Relaxed surfaces of Y2Hf2O7 (Fd-3m)

Miller indices refer to the conventional cell with roughly a = 10.4 Å. A slab's termination, or an adsorbate's site, needn't be the most stable one. Unless it was free, the lattice is the bulk crystal's, which may come from another functional.

A (211) slab (20 Hf, 70 O and 20 Y atoms), relaxed in r2SCAN with the first 38 atoms held:
110
Lattice="7.3944 0 0 0 18.1125 0 0 0 25.9729" pbc="T T F"
O 1.849 5.061 11.165
O 1.849 9.589 11.165
O 3.969 11.099 11.762
O 7.123 11.099 11.762
O 3.969 15.627 11.762
O 7.123 15.627 11.762
Y 0 0 11.919
Y 3.697 0 11.919
Hf 0 9.056 11.919
Hf 3.697 9.056 11.919
O 0.271 2.486 12.076
O 3.426 2.486 12.076
O 0.271 7.014 12.076
O 3.426 7.014 12.076
O 5.546 8.523 12.673
O 5.546 13.051 12.673
Hf 1.849 6.037 12.986
Y 5.546 6.037 12.986
O 1.849 12.83 12.986
Y 1.849 15.094 12.986
Hf 5.546 15.094 12.986
O 1.849 17.358 12.986
O 5.546 3.552 13.3
O 5.546 17.136 13.3
O 0.271 5.061 13.897
O 3.426 5.061 13.897
O 0.271 9.589 13.897
O 3.426 9.589 13.897
Hf 0 3.019 14.054
Hf 3.697 3.019 14.054
Y 0 12.075 14.054
Y 3.697 12.075 14.054
O 3.969 0.976 14.21
O 7.123 0.976 14.21
O 3.969 14.561 14.21
O 7.123 14.561 14.21
O 1.849 2.486 14.808
O 1.849 7.014 14.808
O 0.005 0.152 7.571
O 2.79 1.235 7.558
O 4.864 10.115 7.572
O 3.542 14.185 7.641
Hf 3.843 2.729 7.76
Y 3.759 12.163 7.852
O 5.472 6.652 8.452
O 1.584 15.826 8.514
Hf 5.444 8.609 8.635
Hf 1.592 17.871 8.625
O 5.301 2.089 8.684
O 2.053 11.175 8.709
O 1.752 6.884 8.93
Y 5.701 17.858 8.866
Y 1.825 9.091 9.068
O 5.625 15.551 9.118
O 3.155 3.797 9.222
Hf 3.53 15.157 9.385
O 3.567 17.253 9.435
O 0.114 3.682 9.702
O 7.032 8.869 9.781
Hf 0.106 15.165 9.803
Y 0.005 5.835 9.851
Y 3.568 6.039 9.921
O 3.934 8.514 9.869
O 4.067 12.914 9.851
O 7.088 13.109 9.964
O 0.127 17.297 9.956
O 1.847 1.018 10.365
O 1.932 14.402 10.637
Hf 1.749 2.966 10.7
Y 1.8 12.231 10.771
Y 5.675 2.944 10.889
O 5.449 5.244 10.929
O 5.547 0.76 11.004
Hf 5.595 12.208 10.975
O 5.449 6.831 15.044
O 5.547 11.315 14.968
Hf 5.595 17.98 14.998
Y 5.675 9.131 15.084
Y 1.8 17.956 15.202
Hf 1.749 9.109 15.273
O 1.932 15.785 15.336
O 1.847 11.057 15.608
O 0.127 12.89 16.017
O 7.088 17.078 16.009
O 3.934 3.561 16.104
Y 3.568 6.036 16.051
Y 0.005 6.24 16.122
O 4.067 17.273 16.122
O 7.032 3.206 16.192
Hf 0.106 15.023 16.169
O 0.114 8.393 16.271
O 3.567 12.935 16.538
Hf 3.53 15.031 16.588
O 3.155 8.278 16.751
Y 1.825 2.984 16.905
O 5.625 14.637 16.855
O 1.752 5.191 17.043
Y 5.701 12.329 17.107
O 2.053 0.9 17.264
Hf 5.444 3.466 17.338
O 5.301 9.986 17.289
Hf 1.592 12.316 17.348
O 5.472 5.423 17.521
O 1.584 14.362 17.459
Y 3.759 18.024 18.121
Hf 3.843 9.346 18.213
O 3.542 16.002 18.331
O 4.864 1.96 18.401
O 2.79 10.84 18.415
O 0.005 11.923 18.402

A (110) slab (12 Hf, 42 O and 12 Y atoms), relaxed in r2SCAN with the first 22 atoms held:
66
Lattice="7.3944 0 0 0 10.4572 0 0 0 24.8145" pbc="T T F"
O 3.969 1.307 11.347
O 7.123 1.307 11.347
O 0.271 9.15 11.347
O 3.426 9.15 11.347
Y 1.849 2.614 11.619
Hf 5.546 2.614 11.619
Hf 1.849 7.843 11.619
Y 5.546 7.843 11.619
O 3.969 3.921 11.89
O 7.123 3.921 11.89
O 0.271 6.536 11.89
O 3.426 6.536 11.89
Y 0 0 13.467
Y 3.697 0 13.467
O 1.849 1.307 13.467
O 5.546 1.691 13.467
O 1.849 4.305 13.467
Hf 0 5.229 13.467
Hf 3.697 5.229 13.467
O 5.546 6.152 13.467
O 1.849 8.766 13.467
O 5.546 9.15 13.467
O 3.742 3.813 7.721
O 7.35 3.813 7.721
O 0.044 6.645 7.721
O 3.653 6.645 7.721
Hf 5.546 2.826 7.981
Hf 1.849 7.631 7.981
Y 1.849 2.601 8.115
Y 5.546 7.857 8.115
O 4.173 1.332 8.265
O 6.918 1.332 8.265
O 0.476 9.125 8.265
O 3.221 9.125 8.265
Y 0 5.229 9.485
Y 3.697 5.229 9.485
Hf 0 0 9.642
Hf 3.697 0 9.642
O 1.849 1.008 9.75
O 5.546 9.449 9.75
O 5.546 3.644 9.756
O 1.849 3.911 9.833
O 5.546 6.546 9.833
O 1.849 6.813 9.756
O 4.006 3.908 15.042
O 7.086 3.908 15.042
O 0.309 6.549 15.042
O 3.389 6.549 15.042
Y 1.849 2.812 15.171
Y 5.546 7.646 15.171
Hf 5.546 2.666 15.5
Hf 1.849 7.791 15.5
O 3.799 1.373 15.81
O 7.293 1.373 15.81
O 0.102 9.084 15.81
O 3.596 9.084 15.81
Y 0 5.229 16.929
Y 3.697 5.229 16.929
O 1.849 3.975 16.982
O 5.546 6.482 16.982
Hf 0 0 17.159
Hf 3.697 0 17.159
O 5.546 3.662 17.22
O 1.849 6.795 17.22
O 1.849 0.081 17.895
O 5.546 10.376 17.895

A (111) slab (16 Hf, 56 O and 16 Y atoms), relaxed in r2SCAN with the first 38 atoms held:
88
Lattice="7.3944 0 0 0 12.8074 0 0 0 27.375" pbc="T T F"
Y 1.849 1.067 11.645
Hf 5.546 1.067 11.645
Hf 0 4.269 11.645
Hf 3.697 4.269 11.645
Hf 1.849 7.471 11.645
Y 5.546 7.471 11.645
Hf 0 10.673 11.645
Hf 3.697 10.673 11.645
O 1.849 3.515 12.178
O 0.271 6.247 12.178
O 3.426 6.247 12.178
O 5.546 9.919 12.178
O 3.969 12.651 12.178
O 7.123 12.651 12.178
O 5.546 1.381 13.687
O 3.969 4.112 13.687
O 7.123 4.112 13.687
O 1.849 7.784 13.687
O 0.271 10.516 13.687
O 3.426 10.516 13.687
O 1.849 1.067 13.909
O 5.546 7.471 13.909
Y 0 0 14.664
Y 3.697 0 14.664
Y 1.849 3.202 14.664
Hf 5.546 3.202 14.664
Y 0 6.404 14.664
Y 3.697 6.404 14.664
Hf 1.849 9.606 14.664
Y 5.546 9.606 14.664
O 1.849 5.336 15.419
O 5.546 11.74 15.419
O 3.969 2.291 15.64
O 7.123 2.291 15.64
O 5.546 5.023 15.64
O 0.271 8.695 15.64
O 3.426 8.695 15.64
O 1.849 11.427 15.64
O 5.503 9.74 7.689
O 3.828 12.673 7.694
O 3.659 6.367 7.944
O 5.576 3.143 8.015
O 1.921 9.692 8.048
Hf 5.36 11.579 8.434
Y 3.71 8.467 8.638
Y 3.923 1.917 8.744
Y 5.356 5.233 8.75
Hf 2.031 5.456 8.821
Y 7.382 8.836 8.78
Y 2.057 11.673 8.816
Y 7.328 2.316 8.907
O 1.782 1.11 9.324
O 3.387 4.115 9.399
O 1.548 7.27 9.396
O 5.71 7.433 9.43
O 5.73 0.671 9.469
O 0.364 4.445 9.49
O 7.138 11.04 9.457
O 4.044 10.89 9.64
O 5.524 4.944 11.007
O 3.409 8.685 10.986
O 3.994 2.242 11.052
O 7.093 2.321 11.094
O 0.314 8.775 11.085
O 1.867 11.425 11.067
O 1.849 3.103 16.92
O 3.793 6.444 16.912
O 7.299 6.444 16.912
O 5.546 9.478 16.918
O 0.16 0.085 17.016
O 3.537 0.085 17.014
Y 1.849 5.346 17.56
Y 5.546 11.752 17.575
Hf 0.049 2.135 17.653
Hf 3.648 2.135 17.653
Hf 5.546 5.458 17.657
Hf 3.806 8.443 17.651
Hf 7.285 8.443 17.651
Hf 1.849 11.661 17.732
O 5.546 1.499 18.162
O 4.054 4.098 18.177
O 7.037 4.098 18.178
O 1.849 7.828 18.157
O 0.309 10.389 18.192
O 3.389 10.39 18.192
O 5.546 7.445 18.535
O 1.849 1.533 18.751
O 1.85 0.181 19.309

A (111) slab (32 Hf, 112 O and 32 Y atoms), relaxed in r2SCAN with the first 76 atoms held:
176
Lattice="14.7888 0 0 -7.3944 12.8074 0 0 0 27.375" pbc="T T F"
Hf 1.849 1.067 11.645
Y 5.546 1.067 11.645
Hf 9.243 1.067 11.645
Y 12.94 1.067 11.645
Hf 0 4.269 11.645
Hf 3.697 4.269 11.645
Hf 7.394 4.269 11.645
Hf 11.092 4.269 11.645
Hf -1.849 7.471 11.645
Y 1.849 7.471 11.645
Hf 5.546 7.471 11.645
Y 9.243 7.471 11.645
Hf -3.697 10.673 11.645
Hf 0 10.673 11.645
Hf 3.697 10.673 11.645
Hf 7.394 10.673 11.645
O -1.849 3.515 12.178
O 5.546 3.515 12.178
O -3.426 6.247 12.178
O -0.271 6.247 12.178
O 3.969 6.247 12.178
O 7.123 6.247 12.178
O -5.546 9.919 12.178
O 1.849 9.919 12.178
O -7.123 12.651 12.178
O -3.969 12.651 12.178
O 0.271 12.651 12.178
O 3.426 12.651 12.178
O 1.849 1.381 13.687
O 9.243 1.381 13.687
O 0.271 4.112 13.687
O 3.426 4.112 13.687
O 7.666 4.112 13.687
O 10.82 4.112 13.687
O -1.849 7.784 13.687
O 5.546 7.784 13.687
O -3.426 10.516 13.687
O -0.271 10.516 13.687
O 3.969 10.516 13.687
O 7.123 10.516 13.687
O 5.546 1.067 13.909
O 12.94 1.067 13.909
O 1.849 7.471 13.909
O 9.243 7.471 13.909
Y 0 0 14.664
Y 3.697 0 14.664
Y 7.394 0 14.664
Y 11.092 0 14.664
Y -1.849 3.202 14.664
Hf 1.849 3.202 14.664
Y 5.546 3.202 14.664
Hf 9.243 3.202 14.664
Y -3.697 6.404 14.664
Y 0 6.404 14.664
Y 3.697 6.404 14.664
Y 7.394 6.404 14.664
Y -5.546 9.606 14.664
Hf -1.849 9.606 14.664
Y 1.849 9.606 14.664
Hf 5.546 9.606 14.664
O -1.849 5.336 15.419
O 5.546 5.336 15.419
O -5.546 11.74 15.419
O 1.849 11.74 15.419
O 0.271 2.291 15.64
O 3.426 2.291 15.64
O 7.666 2.291 15.64
O 10.82 2.291 15.64
O 1.849 5.023 15.64
O 9.243 5.023 15.64
O -3.426 8.695 15.64
O -0.271 8.695 15.64
O 3.969 8.695 15.64
O 7.123 8.695 15.64
O -1.849 11.427 15.64
O 5.546 11.427 15.64
O -1.849 3.322 7.703
O -3.593 6.343 7.703
O -0.104 6.343 7.703
O 3.825 6.365 7.745
O 7.267 6.365 7.745
O -5.576 9.736 7.745
O 1.879 9.736 7.745
O -7.297 12.716 7.745
O 3.6 12.716 7.745
O 1.829 3.213 8.084
O 9.262 3.213 8.084
O -1.849 9.583 8.084
O 5.546 9.606 8.136
Hf -1.849 5.336 8.377
Hf 5.546 5.63 8.496
Hf -5.8 11.593 8.496
Hf 2.103 11.593 8.496
Y -0.102 2.224 8.632
Y 11.194 2.224 8.632
Y 1.72 5.38 8.632
Y 9.372 5.38 8.632
Y -3.671 8.405 8.632
Y -0.027 8.405 8.632
Y 3.672 8.524 8.64
Y 7.419 8.524 8.64
Y 5.546 11.769 8.64
Y 3.495 2.251 8.981
Y 7.596 2.251 8.981
Y -1.849 11.507 8.981
O 5.546 1.067 9.166
O 12.94 1.09 9.51
O 1.829 7.46 9.51
O 9.262 7.46 9.51
O 2.067 0.632 9.56
O 9.025 0.632 9.56
O 4.184 4.298 9.56
O 6.908 4.298 9.56
O -0.362 4.478 9.628
O 11.453 4.478 9.628
O -1.849 7.053 9.628
O 5.546 7.145 9.644
O 3.415 10.836 9.644
O 7.676 10.836 9.644
O -3.966 11.08 9.56
O 0.268 11.08 9.56
O 0.347 2.304 11.069
O 10.745 2.304 11.069
O 1.875 4.952 11.069
O 9.216 4.952 11.069
O 3.982 8.703 11.123
O 7.11 8.703 11.123
O -3.377 8.754 11.069
O -0.32 8.754 11.069
O 5.546 11.412 11.123
O 3.449 2.278 11.186
O 7.643 2.278 11.186
O -1.849 11.454 11.186
O 12.94 3.117 16.946
O 0.073 6.446 16.946
O 11.018 6.446 16.946
O 11.186 0.047 16.955
O 14.694 0.047 16.955
O 3.609 6.463 16.955
O 7.482 6.463 16.955
O 1.856 9.5 16.955
O 9.236 9.5 16.955
O 4.029 0.191 17.388
O 7.063 0.191 17.388
O 5.546 2.819 17.388
Y -1.849 5.336 17.547
Hf -0.139 2.099 17.644
Hf 11.23 2.099 17.644
Hf 3.562 2.213 17.614
Hf 7.53 2.213 17.614
Hf 1.81 5.474 17.644
Y 5.546 5.47 17.593
Hf 9.282 5.474 17.644
Hf -3.797 8.436 17.644
Hf 0.1 8.436 17.644
Hf 3.593 8.478 17.633
Hf 7.499 8.478 17.633
Hf -1.849 11.584 17.614
Y -5.661 11.673 17.593
Y 1.964 11.673 17.593
Hf 5.546 11.861 17.633
O 1.766 1.477 18.211
O 9.326 1.477 18.211
O 0.341 4.072 18.182
O 3.301 4.136 18.211
O 7.791 4.136 18.211
O 10.75 4.072 18.182
O 5.546 7.84 18.186
O -1.849 7.865 18.182
O -3.384 10.396 18.211
O -0.313 10.396 18.211
O 4.016 10.489 18.186
O 7.075 10.489 18.186
O 12.94 1.076 18.528
O 1.841 7.467 18.528
O 9.251 7.467 18.528
